Relaxed structures from a DFT study of a C vacancy near the interface of SiO2 on the polar faces of 4H-SiC

They can include metastable forms and reference structures, such as a clean host or a free molecule. Learned potentials proposed many of the starting structures, and made any amorphous part.

A periodic cell (C90H8O63Si120, charge -3, net moment 1 μB), relaxed in r2SCAN:
281
Lattice="11.0972 0 0 -0.4268 11.089 0 -0.8096 0.6209 25.9901" pbc="T T T"
C 4.092 4.558 0.512
C 6.11 6.861 0.61
C 7.955 1.032 0.726
C 4.943 1.632 0.661
C 8.291 9.023 0.691
C 5.234 9.769 0.739
C 2.309 10.64 0.737
C 10.854 0.119 0.758
C 1.883 2.408 0.779
C 10.033 3.064 0.792
C 7.056 3.894 0.779
C 1.044 5.342 0.771
C 9.21 6.089 0.828
C 0.282 8.303 0.815
Si 4.274 7.962 1.028
Si 3.635 2.888 1.24
Si 2.901 5.882 1.243
Si 6.968 10.268 1.239
Si 6.602 2.18 1.339
Si 5.748 5.156 1.252
Si 7.783 7.321 1.307
Si 4.041 11.029 1.344
Si 1.456 0.686 1.373
Si 0.632 3.615 1.398
Si 8.752 4.334 1.388
Si -0.181 6.612 1.443
Si 2.041 8.878 1.4
Si 10.016 9.491 1.364
Si 9.625 1.362 1.482
C 6.586 2.152 3.233
C 3.608 2.893 3.177
C 5.714 5.118 3.18
C 2.733 5.813 3.207
C 7.842 7.318 3.21
C 4.8 8.054 3.197
C 7.002 10.3 3.172
C 4.016 11.029 3.238
C 1.451 0.673 3.264
C 9.584 1.384 3.324
C 0.605 3.611 3.279
C 8.728 4.36 3.266
C -0.23 6.581 3.301
C 1.866 8.834 3.301
C 9.983 9.523 3.252
Si 6.149 0.422 3.841
Si 5.299 3.396 3.829
Si 2.327 4.119 3.847
Si 7.415 5.6 3.837
Si 4.431 6.358 3.819
Si 6.508 8.547 3.771
Si 3.175 1.171 3.85
Si 0.193 1.896 3.915
Si 8.285 2.635 3.882
Si 10.435 4.853 3.893
Si 1.49 7.081 3.864
Si 9.551 7.806 3.868
Si 3.594 9.286 3.862
Si 0.594 10.031 3.891
Si 8.694 10.74 3.874
C 6.152 0.421 5.749
C 5.299 3.382 5.744
C 7.426 5.596 5.744
C 4.441 6.334 5.748
C 6.566 8.563 5.717
C 3.167 1.17 5.763
C 0.18 1.899 5.799
C 8.283 2.635 5.772
C 2.322 4.112 5.764
C 10.427 4.853 5.78
C 1.475 7.076 5.768
C 9.563 7.81 5.764
C 3.588 9.311 5.778
C 0.593 10.041 5.792
C 8.702 10.758 5.771
Si 1.463 0.671 6.403
Si 9.56 1.397 6.386
Si 6.569 2.141 6.374
Si 3.599 2.887 6.387
Si 0.618 3.627 6.394
Si 8.71 4.366 6.375
Si 5.715 5.111 6.365
Si 2.748 5.842 6.383
Si -0.237 6.585 6.375
Si 7.841 7.332 6.351
Si 4.866 8.066 6.359
Si 1.888 8.806 6.39
Si 9.988 9.535 6.393
Si 6.992 10.272 6.375
Si 4.02 11.025 6.388
C 7.847 7.333 8.243
C 1.466 0.674 8.294
C 9.562 1.4 8.27
C 6.57 2.136 8.269
C 3.602 2.884 8.289
C 0.619 3.628 8.281
C 8.713 4.362 8.261
C 5.716 5.109 8.259
C 2.739 5.845 8.286
C -0.239 6.584 8.26
C 4.87 8.068 8.267
C 1.887 8.802 8.29
C 9.993 9.537 8.282
C 6.996 10.284 8.278
C 4.022 11.029 8.294
Si 7.857 0.92 8.916
Si 4.875 1.657 8.947
Si 1.897 2.401 8.925
Si 10.009 3.121 8.887
Si 6.988 3.864 8.867
Si 4.014 4.61 8.914
Si 1.033 5.352 8.917
Si 9.14 6.108 8.854
Si 6.146 6.837 8.888
Si 3.172 7.57 8.914
Si 0.178 8.301 8.909
Si 8.279 9.053 8.896
Si 5.294 9.787 8.917
Si 2.318 10.527 8.918
Si -0.677 11.268 8.906
C 6.981 3.859 10.73
C 9.138 6.114 10.717
C 7.865 0.928 10.826
C 1.9 2.404 10.824
C 10.017 3.116 10.766
C 4.011 4.611 10.812
C 1.032 5.348 10.825
C 6.146 6.839 10.783
C 3.176 7.572 10.824
C 0.176 8.29 10.806
C 8.282 9.061 10.785
C 5.296 9.79 10.826
C 2.317 10.527 10.81
C -0.674 11.273 10.794
C 4.879 1.658 10.883
Si 8.701 4.374 11.252
Si 1.46 0.677 11.416
Si 5.739 5.102 11.388
Si -0.278 6.552 11.435
Si 7.86 7.321 11.389
Si 1.881 8.801 11.424
Si 9.999 9.544 11.399
Si 7.008 10.289 11.438
Si 9.578 1.416 11.459
Si 6.61 2.171 11.487
Si 3.591 2.904 11.5
Si 0.605 3.621 11.46
Si 2.743 5.847 11.451
Si 4.885 8.067 11.461
Si 4.013 11.004 11.483
C 8.674 4.396 13.01
C 5.739 5.099 13.235
C 1.467 0.677 13.275
C -0.302 6.512 13.346
C 7.87 7.336 13.253
C 1.867 8.799 13.301
C 10.008 9.545 13.272
C 7.004 10.298 13.329
C 9.59 1.415 13.388
C 6.638 2.184 13.427
C 0.601 3.615 13.366
C 2.754 5.869 13.357
C 4.898 8.067 13.407
C 4.012 10.986 13.406
C 3.587 2.92 13.465
Si 7.503 5.554 13.884
Si 4.513 6.309 13.91
Si 1.397 7.075 13.906
Si 9.57 7.801 13.856
Si 0.605 10.045 13.887
Si 8.726 10.773 13.916
Si 6.162 0.446 13.969
Si 3.154 1.151 13.959
Si 0.203 1.89 13.999
Si 8.445 2.848 14.005
Si 5.354 3.428 13.959
Si 2.248 4.191 14.023
Si 10.23 4.71 13.961
Si 6.643 8.555 13.957
Si 3.544 9.225 14.032
C 9.332 3.828 15.331
H 1.271 7.163 15.356
O 4.732 6.181 15.548
O 9.509 7.955 15.49
O 0.671 10.198 15.541
O 6.047 0.418 15.591
O 2.961 1.019 15.597
O 5.498 3.638 15.597
O 6.959 8.596 15.6
O 8.724 10.53 15.56
O 0.432 1.641 15.66
O 1.999 4.481 15.652
O 3.326 8.956 15.661
Si 8.462 9.021 16.13
Si 1.533 0.536 16.216
H 9.636 3.627 16.347
Si 5.201 4.946 16.5
Si 6.197 0.748 17.145
H 10.354 1.725 17.06
Si 2.41 5.134 17.083
O 2.437 6.754 17.11
Si 3.087 8.244 17.111
O 7.417 1.782 17.343
O 3.894 4.584 17.404
O 4.853 1.461 17.726
O 6.264 5.322 17.657
O 8.731 8.972 17.704
O 4.555 8.162 17.778
O 1.229 11.498 17.822
O 9.997 1.528 17.94
O 6.056 10.412 17.88
O 2.117 9.108 18.085
O 1.508 4.588 18.315
Si 8.589 2.142 18.395
O 8.694 3.758 18.57
Si 5.568 9.066 18.642
O 8.933 6.491 18.711
Si 1.487 10.332 18.944
Si 8.393 8.004 18.951
Si 4.541 2.224 19.126
O 6.78 8.091 19.08
Si 5.858 5.055 19.239
O 2.978 2.605 19.277
O 5.476 3.493 19.391
Si 8.673 5.086 19.493
Si 1.873 3.717 19.647
O 0.071 10.018 19.646
H 4.801 5.937 19.725
O 8.17 1.409 19.779
O 4.809 9.544 19.967
O 7.195 5.252 20.136
O 0.504 3.027 20.171
O 2.5 10.698 20.174
O 4.975 1.169 20.259
O 9.075 8.594 20.28
O 9.772 4.892 20.656
Si 4.06 10.779 20.669
Si -0.971 9.687 20.844
O 2.43 4.651 20.874
Si 8.678 1.155 21.29
Si -0.531 3.624 21.288
O 9.276 10.982 21.327
O 9.521 2.481 21.708
O 1.127 6.722 21.785
O -0.157 9.037 22.078
O 7.357 0.944 22.214
Si 1.667 5.246 22.193
O 4.554 10.688 22.197
O 0.402 4.232 22.476
Si 0.34 7.694 22.831
Si 5.637 11.515 23.089
O 10.1 6.854 23.268
O 2.521 5.419 23.538
O 5.208 1.529 23.858
O 4.155 8.351 23.949
O 8.927 4.489 24.102
O 1.348 8.008 24.055
O 4.225 3.71 24.232
O 5.032 6.032 24.247
O 6.788 8.222 24.25
O 2.459 10.257 24.203
O 9.781 2.046 24.312
O 8.747 10.384 24.328
O 6.206 10.628 24.286
O 0.023 11.27 24.312
O 2.602 1.685 24.379
Si 9.683 5.906 24.509
Si 3.699 5.161 24.635
Si 5.355 7.554 24.748
Si 2.732 8.71 24.7
Si 4.088 2.223 24.777
Si 7.364 9.652 24.834
Si 1.529 11.369 24.887
Si 9.659 11.639 24.891
Si 8.829 3.146 25.055
O 7.464 2.168 25.311
O -0.007 5.692 25.323
O 8.616 6.769 25.369
H 4.43 10.528 25.644
H 0.995 3.039 25.674
H 6.276 4.505 25.673
H -0.537 8.864 25.71

A periodic cell (C90H8O63Si120, charge -3, net moment 1 μB), relaxed in r2SCAN:
281
Lattice="11.0972 0 0 -0.4268 11.089 0 -0.8096 0.6209 25.9901" pbc="T T T"
C 4.063 4.619 0.478
C 4.927 1.636 0.648
C 0.973 5.303 0.679
C 6.129 6.865 0.71
C 8.277 9.023 0.709
C 10.85 0.108 0.771
C 7.961 1.034 0.757
C 1.887 2.373 0.761
C 10.018 3.048 0.788
C 7.03 3.892 0.79
C 9.179 6.072 0.819
C 0.223 8.291 0.814
C 5.303 9.811 0.804
C 2.319 10.55 0.798
Si 2.795 6.092 0.907
Si 3.618 2.925 1.227
Si 6.59 2.175 1.347
Si 5.708 5.138 1.285
Si 7.822 7.318 1.349
Si 7.021 10.306 1.28
Si 1.47 0.645 1.383
Si 0.627 3.599 1.366
Si 8.738 4.32 1.39
Si -0.202 6.586 1.411
Si 4.717 8.077 1.361
Si 2.046 8.713 1.369
Si 10.009 9.485 1.375
Si 4.031 11.035 1.364
Si 9.636 1.363 1.5
C 6.59 2.151 3.242
C 3.614 2.9 3.167
C 5.716 5.113 3.2
C 2.745 5.847 3.183
C 7.87 7.318 3.24
C 7.033 10.309 3.206
C 1.464 0.669 3.27
C 9.601 1.389 3.338
C 0.62 3.614 3.258
C 8.733 4.357 3.268
C -0.219 6.571 3.282
C 4.881 8.077 3.272
C 1.905 8.806 3.286
C 10.001 9.519 3.264
C 4.033 11.035 3.255
Si 5.3 3.393 3.838
Si 2.344 4.153 3.812
Si 7.425 5.595 3.85
Si 4.421 6.342 3.826
Si 6.581 8.566 3.842
Si 6.166 0.428 3.862
Si 3.183 1.181 3.852
Si 0.213 1.903 3.915
Si 8.294 2.634 3.889
Si 10.449 4.848 3.884
Si 1.51 7.062 3.856
Si 9.583 7.797 3.878
Si 3.603 9.3 3.885
Si 0.626 10.018 3.878
Si 8.727 10.748 3.897
C 6.167 0.42 5.765
C 3.18 1.17 5.765
C 0.195 1.9 5.8
C 8.292 2.633 5.779
C 5.307 3.381 5.751
C 2.333 4.113 5.753
C 10.438 4.849 5.777
C 7.437 5.595 5.754
C 4.454 6.341 5.753
C 1.479 7.074 5.772
C 9.581 7.806 5.774
C 6.594 8.566 5.756
C 3.604 9.307 5.788
C 0.613 10.034 5.785
C 8.722 10.759 5.788
Si 1.476 0.668 6.401
Si 9.576 1.4 6.393
Si 6.579 2.143 6.384
Si 3.603 2.891 6.387
Si 0.634 3.627 6.391
Si 8.723 4.364 6.38
Si 5.724 5.111 6.37
Si 2.754 5.841 6.378
Si -0.223 6.579 6.381
Si 7.864 7.326 6.371
Si 4.882 8.065 6.376
Si 1.898 8.797 6.394
Si 10.008 9.531 6.398
Si 7.012 10.279 6.398
Si 4.031 11.027 6.396
C 1.474 0.671 8.294
C 9.573 1.4 8.276
C 6.578 2.136 8.277
C 3.61 2.883 8.292
C 0.628 3.627 8.281
C 8.722 4.36 8.266
C 5.724 5.108 8.264
C 2.749 5.843 8.287
C -0.229 6.579 8.267
C 7.86 7.329 8.257
C 4.88 8.067 8.277
C 1.897 8.799 8.293
C 10.006 9.535 8.287
C 7.008 10.286 8.293
C 4.03 11.027 8.3
Si 7.867 0.923 8.925
Si 1.905 2.4 8.925
Si 10.019 3.12 8.891
Si 6.997 3.863 8.873
Si 4.021 4.609 8.917
Si 1.043 5.349 8.92
Si 9.152 6.104 8.864
Si 6.155 6.834 8.896
Si 3.18 7.566 8.918
Si 0.188 8.297 8.913
Si 8.291 9.052 8.904
Si 5.302 9.787 8.926
Si 2.325 10.525 8.921
Si -0.667 11.266 8.91
Si 4.882 1.657 8.952
C 6.986 3.857 10.737
C 9.144 6.11 10.724
C 7.87 0.928 10.833
C 1.905 2.401 10.825
C 10.022 3.115 10.77
C 4.016 4.608 10.817
C 1.038 5.345 10.828
C 6.15 6.837 10.789
C 3.181 7.569 10.827
C 0.181 8.286 10.81
C 8.288 9.059 10.791
C 5.301 9.788 10.832
C 2.321 10.524 10.813
C -0.668 11.27 10.797
C 4.884 1.655 10.888
Si 8.706 4.371 11.259
Si 1.465 0.675 11.419
Si 5.743 5.1 11.394
Si -0.272 6.548 11.439
Si 7.865 7.317 11.393
Si 1.885 8.798 11.427
Si 10.005 9.541 11.403
Si 7.012 10.287 11.442
Si 9.584 1.414 11.463
Si 6.614 2.169 11.495
Si 3.595 2.901 11.503
Si 0.61 3.618 11.461
Si 2.748 5.844 11.455
Si 4.888 8.064 11.465
Si 4.016 11.001 11.487
C 8.675 4.393 13.016
C 5.74 5.096 13.243
C 1.468 0.675 13.278
C -0.3 6.508 13.349
C 7.87 7.333 13.254
C 1.867 8.796 13.303
C 10.01 9.542 13.274
C 7.004 10.295 13.33
C 9.591 1.412 13.39
C 6.639 2.18 13.437
C 0.603 3.611 13.366
C 2.755 5.865 13.361
C 4.896 8.063 13.41
C 4.01 10.981 13.41
C 3.588 2.916 13.467
Si 7.504 5.551 13.888
Si 4.513 6.305 13.917
Si 1.397 7.072 13.908
Si 9.571 7.798 13.856
Si 0.606 10.043 13.889
Si 8.726 10.77 13.915
Si 6.16 0.439 13.975
Si 3.154 1.148 13.963
Si 0.202 1.888 14.001
Si 8.448 2.844 14.012
Si 5.354 3.424 13.966
Si 2.248 4.187 14.023
Si 10.233 4.705 13.964
Si 6.639 8.551 13.952
Si 3.541 9.22 14.036
C 9.341 3.82 15.335
H 1.267 7.163 15.356
O 9.503 7.952 15.49
O 0.669 10.196 15.543
O 6.031 0.397 15.596
O 2.959 1.017 15.601
O 5.487 3.634 15.604
O 1.992 4.471 15.65
O 4.726 6.177 15.556
O 6.946 8.591 15.594
O 8.718 10.526 15.559
O 0.428 1.639 15.663
O 3.313 8.945 15.664
Si 8.448 9.015 16.119
Si 1.529 0.535 16.218
H 9.653 3.615 16.348
Si 5.185 4.94 16.509
Si 6.179 0.734 17.149
H 10.342 1.709 17.07
Si 2.391 5.121 17.084
O 2.41 6.741 17.11
Si 3.044 8.237 17.111
O 7.401 1.768 17.328
O 3.877 4.58 17.411
O 4.839 1.451 17.734
O 6.247 5.309 17.669
O 8.692 8.96 17.693
O 4.493 8.174 17.812
O 1.218 11.5 17.825
O 9.974 1.515 17.945
O 6.024 10.402 17.898
O 2.053 9.094 18.07
O 1.482 4.566 18.306
Si 8.566 2.142 18.382
O 8.676 3.758 18.545
O 8.91 6.48 18.708
Si 5.527 9.061 18.662
Si 8.335 7.982 18.922
Si 1.449 10.321 18.939
O 6.724 8.048 19.047
Si 4.522 2.21 19.134
O 2.959 2.591 19.271
Si 5.845 5.037 19.251
O 5.46 3.476 19.401
Si 8.662 5.071 19.488
Si 1.851 3.7 19.64
O 0.023 10.018 19.623
H 4.79 5.917 19.742
O 8.125 1.434 19.771
O 4.814 9.542 20.017
O 7.187 5.229 20.142
O 0.488 2.999 20.17
O 8.974 8.617 20.244
O 2.471 10.662 20.173
O 4.937 1.153 20.274
O 9.769 4.867 20.641
Si 4.021 10.767 20.697
Si 10.044 9.691 20.79
O 2.411 4.642 20.858
Si 8.639 1.165 21.276
Si -0.541 3.602 21.288
O 9.235 10.997 21.294
O 9.491 2.478 21.711
O 0.959 6.646 21.681
O -0.303 8.982 22.018
O 7.323 0.923 22.196
Si 1.63 5.246 22.163
O 4.478 10.708 22.246
O 0.403 4.189 22.482
Si 0.104 7.584 22.705
O 9.862 6.744 23.137
Si 5.607 11.541 23.092
O 2.534 5.535 23.461
O 5.263 1.637 23.831
O 1.036 7.858 23.954
O 8.781 4.433 24.092
O 3.955 3.655 24.18
O 2.697 1.395 24.344
O 9.76 2.018 24.316
O 5.084 5.946 24.306
O 3.873 8.109 24.28
O 6.627 8.25 24.286
O 8.688 10.376 24.337
O 6.15 10.658 24.305
O 0.003 11.221 24.355
Si 9.531 5.863 24.454
O 2.292 9.894 24.475
Si 3.657 5.163 24.604
Si 4.057 2.175 24.758
Si 5.268 7.491 24.838
Si 2.322 8.28 24.908
Si 7.293 9.66 24.852
Si 9.637 11.612 24.903
Si 1.508 11.187 24.957
Si 8.795 3.108 25.06
O -0.154 5.63 25.242
O 7.451 2.123 25.341
O 8.508 6.756 25.347
H 1 2.994 25.655
H 6.25 4.505 25.685
H -0.594 8.865 25.708
H 4.426 10.414 25.703

A periodic cell (C90H8O63Si120, charge -2), relaxed in r2SCAN:
281
Lattice="11.0972 0 0 -0.4268 11.089 0 -0.8096 0.6209 25.9901" pbc="T T T"
C 4.099 4.553 0.513
C 6.114 6.858 0.611
C 7.961 1.026 0.725
C 4.948 1.626 0.66
C 8.298 9.018 0.692
C 5.239 9.764 0.739
C 2.316 10.634 0.737
C 10.86 0.114 0.759
C 1.889 2.403 0.779
C 10.039 3.059 0.792
C 7.061 3.889 0.779
C 1.051 5.338 0.77
C 9.215 6.085 0.829
C 0.288 8.298 0.816
Si 4.28 7.957 1.021
Si 3.641 2.882 1.238
Si 2.907 5.877 1.239
Si 6.973 10.263 1.235
Si 6.607 2.174 1.336
Si 5.754 5.152 1.25
Si 7.789 7.316 1.306
Si 4.046 11.024 1.342
Si 1.462 0.68 1.371
Si 0.638 3.61 1.394
Si 8.757 4.329 1.386
Si -0.175 6.607 1.442
Si 2.047 8.873 1.399
Si 10.023 9.486 1.363
Si 9.631 1.357 1.48
C 6.591 2.146 3.233
C 3.614 2.887 3.178
C 5.72 5.113 3.182
C 2.739 5.809 3.206
C 7.848 7.313 3.212
C 4.808 8.05 3.202
C 7.007 10.294 3.171
C 4.021 11.024 3.24
C 1.458 0.667 3.265
C 9.59 1.378 3.324
C 0.612 3.606 3.279
C 8.734 4.355 3.267
C -0.224 6.576 3.302
C 1.872 8.829 3.304
C 9.989 9.518 3.253
Si 6.155 0.416 3.837
Si 3.18 1.166 3.849
Si 5.304 3.391 3.825
Si 2.334 4.115 3.841
Si 7.42 5.595 3.832
Si 4.437 6.355 3.815
Si 6.514 8.543 3.767
Si 0.199 1.89 3.911
Si 8.291 2.629 3.876
Si 10.441 4.848 3.888
Si 1.498 7.076 3.861
Si 9.557 7.801 3.865
Si 3.6 9.281 3.859
Si 0.6 10.026 3.89
Si 8.699 10.734 3.869
C 5.304 3.377 5.746
C 7.431 5.591 5.744
C 4.446 6.33 5.749
C 6.571 8.558 5.718
C 6.157 0.413 5.75
C 3.172 1.165 5.769
C 0.186 1.894 5.799
C 8.287 2.628 5.77
C 2.33 4.108 5.763
C 10.434 4.848 5.779
C 1.483 7.071 5.77
C 9.569 7.805 5.767
C 3.594 9.305 5.781
C 0.598 10.036 5.797
C 8.706 10.749 5.77
Si 7.845 7.329 6.343
Si 1.468 0.667 6.403
Si 9.565 1.388 6.374
Si 6.574 2.132 6.365
Si 3.604 2.884 6.385
Si 0.628 3.623 6.382
Si 8.716 4.36 6.363
Si 5.718 5.108 6.356
Si 2.756 5.837 6.38
Si -0.228 6.58 6.366
Si 4.871 8.061 6.356
Si 1.895 8.802 6.387
Si 9.992 9.53 6.391
Si 6.997 10.264 6.372
Si 4.025 11.018 6.385
C 7.849 7.33 8.239
C 1.469 0.672 8.305
C 9.565 1.388 8.262
C 6.572 2.124 8.264
C 3.606 2.882 8.298
C 0.631 3.626 8.272
C 8.72 4.355 8.256
C 5.719 5.107 8.255
C 2.748 5.839 8.295
C -0.227 6.582 8.256
C 4.876 8.061 8.274
C 1.894 8.798 8.294
C 9.995 9.533 8.29
C 7.002 10.276 8.286
C 4.026 11.021 8.298
Si 6.983 3.855 8.839
Si 9.149 6.114 8.826
Si 7.862 0.912 8.909
Si 4.874 1.649 8.94
Si 1.901 2.401 8.927
Si 10.026 3.104 8.851
Si 4.024 4.607 8.919
Si 1.041 5.346 8.912
Si 6.152 6.83 8.886
Si 3.178 7.566 8.916
Si 0.185 8.301 8.902
Si 8.282 9.043 8.9
Si 5.298 9.78 8.918
Si 2.322 10.523 8.918
Si -0.676 11.264 8.907
C 10.04 3.093 10.723
C 6.976 3.846 10.699
C 9.15 6.119 10.686
C 7.868 0.92 10.834
C 1.898 2.409 10.844
C 4.028 4.609 10.837
C 1.04 5.343 10.833
C 6.156 6.828 10.796
C 3.183 7.567 10.835
C 0.182 8.295 10.804
C 8.284 9.044 10.808
C 5.3 9.783 10.836
C 2.318 10.524 10.817
C -0.678 11.273 10.81
C 4.872 1.65 10.881
Si 8.722 4.354 11.111
Si 1.462 0.675 11.417
Si 5.762 5.091 11.396
Si -0.269 6.561 11.405
Si 7.871 7.299 11.396
Si 1.887 8.799 11.426
Si 10.002 9.541 11.404
Si 7.01 10.277 11.446
Si 9.576 1.423 11.456
Si 6.597 2.162 11.455
Si 3.592 2.901 11.506
Si 0.594 3.621 11.462
Si 2.754 5.844 11.461
Si 4.892 8.059 11.468
Si 4.013 10.997 11.484
C 8.73 4.339 12.839
C 1.468 0.676 13.281
C 5.806 5.08 13.284
C -0.295 6.534 13.316
C 7.891 7.271 13.302
C 1.869 8.796 13.309
C 10.007 9.558 13.282
C 7.013 10.278 13.343
C 9.575 1.451 13.447
C 6.612 2.176 13.397
C 0.556 3.625 13.426
C 2.774 5.859 13.375
C 4.911 8.055 13.421
C 4.012 10.98 13.414
C 3.574 2.92 13.48
Si 7.627 5.438 13.812
Si 8.347 2.878 13.895
Si 10.186 4.793 13.866
Si 4.545 6.299 13.933
Si 1.412 7.073 13.91
Si 9.587 7.815 13.864
Si 0.609 10.044 13.9
Si 8.72 10.777 13.946
Si 6.162 0.428 13.974
Si 3.155 1.146 13.974
Si 0.217 1.873 14.005
Si 5.34 3.412 13.974
Si 6.654 8.527 13.979
Si 3.549 9.217 14.043
Si 2.238 4.195 14.056
C 8.71 4.406 15.165
H 1.253 7.148 15.358
O 9.53 7.947 15.5
O 6.059 0.434 15.593
O 2.951 1.023 15.609
O 5.507 3.625 15.61
O 4.783 6.164 15.567
O 6.982 8.566 15.618
O 0.662 10.211 15.551
O 8.726 10.52 15.582
O 0.425 1.66 15.67
O 1.985 4.484 15.677
O 3.323 8.949 15.666
Si 1.526 0.543 16.238
Si 8.48 9.009 16.153
H 8.689 4.446 16.252
Si 5.181 4.916 16.532
H 10.387 1.767 17.08
Si 2.394 5.137 17.112
O 2.444 6.754 17.111
Si 3.091 8.247 17.125
Si 6.216 0.752 17.154
O 7.442 1.787 17.332
O 3.875 4.57 17.421
O 4.874 1.467 17.733
O 6.269 5.29 17.663
O 8.754 8.962 17.721
O 4.564 8.166 17.776
O 1.224 11.5 17.837
O 10.013 1.541 17.943
O 6.074 10.41 17.875
O 2.117 9.113 18.088
O 1.495 4.59 18.339
Si 8.604 2.149 18.4
O 8.711 3.774 18.533
Si 5.577 9.068 18.645
O 8.938 6.485 18.709
Si 8.401 7.998 18.97
Si 1.484 10.328 18.96
Si 4.544 2.218 19.139
O 6.787 8.087 19.077
O 2.981 2.604 19.27
Si 5.874 5.044 19.26
O 5.478 3.488 19.406
Si 8.694 5.08 19.498
O 0.066 10.008 19.649
Si 1.876 3.709 19.667
H 4.823 5.94 19.728
O 8.177 1.428 19.782
O 4.811 9.547 19.962
O 7.216 5.235 20.143
O 0.514 3.006 20.188
O 2.499 10.69 20.186
O 4.972 1.161 20.267
O 9.077 8.581 20.3
O 9.793 4.876 20.651
Si 4.059 10.771 20.682
O 2.439 4.644 20.884
Si -0.969 9.681 20.857
Si 8.679 1.154 21.297
Si -0.519 3.611 21.305
O 9.273 10.978 21.321
O 9.523 2.477 21.718
O 1.132 6.718 21.788
O -0.15 9.037 22.086
O 7.354 0.938 22.209
Si 1.674 5.245 22.203
O 4.56 10.674 22.203
O 0.411 4.227 22.486
Si 0.345 7.689 22.838
Si 5.641 11.508 23.095
O 10.104 6.849 23.268
O 2.529 5.421 23.544
O 5.211 1.523 23.857
O 4.16 8.342 23.947
O 8.931 4.484 24.102
O 1.353 8.002 24.06
O 4.229 3.705 24.23
O 5.043 6.025 24.249
O 6.794 8.217 24.25
O 2.466 10.252 24.201
O 9.786 2.04 24.313
O 8.754 10.378 24.326
O 6.214 10.625 24.29
O 0.028 11.264 24.311
O 2.605 1.681 24.379
Si 9.687 5.901 24.51
Si 3.709 5.156 24.638
Si 5.362 7.549 24.746
Si 2.739 8.706 24.699
Si 4.091 2.219 24.776
Si 7.372 9.645 24.834
Si 1.534 11.363 24.885
Si 9.666 11.634 24.891
Si 8.834 3.141 25.054
O 7.469 2.163 25.311
O -0.002 5.687 25.323
O 8.621 6.765 25.371
H 4.435 10.524 25.644
H 1.001 3.032 25.674
H 6.282 4.501 25.674
H -0.53 8.86 25.711
